Relaxed structures from a DFT study of WO2Cl adsorbed on W(110)

They can include metastable forms and reference structures, such as a clean host or a free molecule. Learned potentials proposed many of the starting structures, and made any amorphous part.

A slab (ClO2W65), relaxed in rev-vdW-DF2 with the first 32 atoms held:
68
Lattice="10.9878 0 0 -3.6626 10.3594 0 0 0 25" pbc="T T F"
W 0 0 6
W 2.747 0 6
W 5.494 0 6
W 8.241 0 6
W -0.916 2.59 6
W 1.831 2.59 6
W 4.578 2.59 6
W 7.325 2.59 6
W -1.831 5.18 6
W 0.916 5.18 6
W 3.663 5.18 6
W 6.41 5.18 6
W -2.747 7.769 6
W 0 7.769 6
W 2.747 7.769 6
W 5.494 7.769 6
W 0.916 1.295 8.243
W 3.663 1.295 8.243
W 6.41 1.295 8.243
W 9.156 1.295 8.243
W 0 3.885 8.243
W 2.747 3.885 8.243
W 5.494 3.885 8.243
W 8.241 3.885 8.243
W -0.916 6.475 8.243
W 1.831 6.475 8.243
W 4.578 6.475 8.243
W 7.325 6.475 8.243
W -1.831 9.064 8.243
W 0.916 9.064 8.243
W 3.663 9.064 8.243
W 6.41 9.064 8.243
W 2.753 0.023 10.456
W -0.914 2.591 10.485
W 1.826 2.595 10.485
W 4.578 2.592 10.492
W 7.326 2.585 10.49
W 0.9 5.189 10.492
W 3.657 5.18 10.483
W 6.398 5.168 10.468
W 9.14 5.192 10.502
W -2.732 7.75 10.503
W -0.001 7.78 10.493
W 2.753 7.769 10.48
W 5.513 7.758 10.496
W -3.655 10.355 10.491
W 1.835 10.355 10.492
W 4.582 10.355 10.487
W 3.651 1.284 12.639
W 5.481 3.87 12.637
W 8.23 3.871 12.63
W 1.851 6.479 12.642
W 4.559 6.468 12.64
W 0.934 9.077 12.644
W 0.91 1.301 12.658
W 6.412 1.291 12.657
W 9.16 1.288 12.654
W 0.002 3.869 12.651
W 2.737 3.881 12.651
W -1.827 9.076 12.694
W 3.687 9.065 12.655
W 6.417 9.105 12.658
W 7.272 6.449 12.79
W -0.842 6.458 12.802
O -0.889 6.602 14.846
O 7.253 6.64 14.789
W -2.278 7.777 14.904
Cl -2.248 9.37 16.526

A slab (ClO2W65), relaxed in rev-vdW-DF2 with the first 32 atoms held:
68
Lattice="10.9878 0 0 -3.6626 10.3594 0 0 0 25" pbc="T T F"
W 0 0 6
W 2.747 0 6
W 5.494 0 6
W 8.241 0 6
W -0.916 2.59 6
W 1.831 2.59 6
W 4.578 2.59 6
W 7.325 2.59 6
W -1.831 5.18 6
W 0.916 5.18 6
W 3.663 5.18 6
W 6.41 5.18 6
W -2.747 7.769 6
W 0 7.769 6
W 2.747 7.769 6
W 5.494 7.769 6
W 0.916 1.295 8.243
W 3.663 1.295 8.243
W 6.41 1.295 8.243
W 9.156 1.295 8.243
W 0 3.885 8.243
W 2.747 3.885 8.243
W 5.494 3.885 8.243
W 8.241 3.885 8.243
W -0.916 6.475 8.243
W 1.831 6.475 8.243
W 4.578 6.475 8.243
W 7.325 6.475 8.243
W -1.831 9.064 8.243
W 0.916 9.064 8.243
W 3.663 9.064 8.243
W 6.41 9.064 8.243
W 1.805 2.56 10.435
W 5.492 0.003 10.479
W 8.232 0.005 10.492
W 4.57 2.595 10.495
W 7.305 2.608 10.501
W 10.058 2.593 10.488
W -1.827 5.181 10.488
W 0.922 5.171 10.493
W 3.679 5.182 10.498
W 6.41 5.188 10.491
W -2.739 7.769 10.493
W 0.015 7.759 10.497
W 2.746 7.763 10.507
W 5.506 7.782 10.471
W -0.911 10.352 10.488
W 7.318 10.356 10.494
W 0.909 1.298 12.627
W 3.659 1.268 12.646
W 2.696 3.822 12.637
W 7.325 6.487 12.646
W 3.66 9.129 12.639
W 6.417 9.072 12.645
W 6.4 1.296 12.654
W 9.156 1.303 12.658
W -0.022 3.89 12.656
W 8.25 3.902 12.656
W -0.881 6.478 12.658
W 4.633 6.506 12.652
W -1.828 9.06 12.659
W 0.92 9.081 12.655
W 1.837 6.505 12.768
W 5.527 3.864 12.867
O 3.202 6.686 14.356
O 5.246 4.012 14.833
W 3.587 4.842 14.75
Cl 2.314 4.264 16.555

A slab (ClO2W65), relaxed in rev-vdW-DF2 with the first 32 atoms held:
68
Lattice="10.9878 0 0 -3.6626 10.3594 0 0 0 25" pbc="T T F"
W 0 0 6
W 2.747 0 6
W 5.494 0 6
W 8.241 0 6
W -0.916 2.59 6
W 1.831 2.59 6
W 4.578 2.59 6
W 7.325 2.59 6
W -1.831 5.18 6
W 0.916 5.18 6
W 3.663 5.18 6
W 6.41 5.18 6
W -2.747 7.769 6
W 0 7.769 6
W 2.747 7.769 6
W 5.494 7.769 6
W 0.916 1.295 8.243
W 3.663 1.295 8.243
W 6.41 1.295 8.243
W 9.156 1.295 8.243
W 0 3.885 8.243
W 2.747 3.885 8.243
W 5.494 3.885 8.243
W 8.241 3.885 8.243
W -0.916 6.475 8.243
W 1.831 6.475 8.243
W 4.578 6.475 8.243
W 7.325 6.475 8.243
W -1.831 9.064 8.243
W 0.916 9.064 8.243
W 3.663 9.064 8.243
W 6.41 9.064 8.243
W 2.748 0.005 10.486
W 5.493 0.002 10.487
W 8.233 0.006 10.482
W 10.977 0.01 10.487
W -0.907 2.586 10.505
W 1.852 2.603 10.459
W 4.591 2.588 10.49
W 7.344 2.581 10.503
W 0.916 5.178 10.49
W 3.667 5.176 10.494
W 6.422 5.173 10.488
W 9.15 5.18 10.496
W 5.486 7.736 10.459
W -0.003 7.773 10.49
W 2.743 7.772 10.488
W 8.237 7.768 10.508
W 2.755 3.862 12.634
W -0.843 6.432 12.65
W 4.581 6.468 12.629
W 3.638 9.059 12.643
W 6.303 9.063 12.6
W 0.94 1.271 12.69
W 3.678 1.273 12.655
W 6.408 1.289 12.655
W 0.014 3.873 12.653
W 5.52 3.902 12.655
W 8.252 3.928 12.658
W 1.844 6.467 12.663
W 7.364 6.515 12.747
W -1.795 9.027 12.723
W 0.889 9.049 12.659
W 9.121 1.331 12.869
O 7.691 8.278 14.015
W 7.216 10.32 14.681
O 9.451 1.093 14.856
Cl -2.48 9.958 16.554
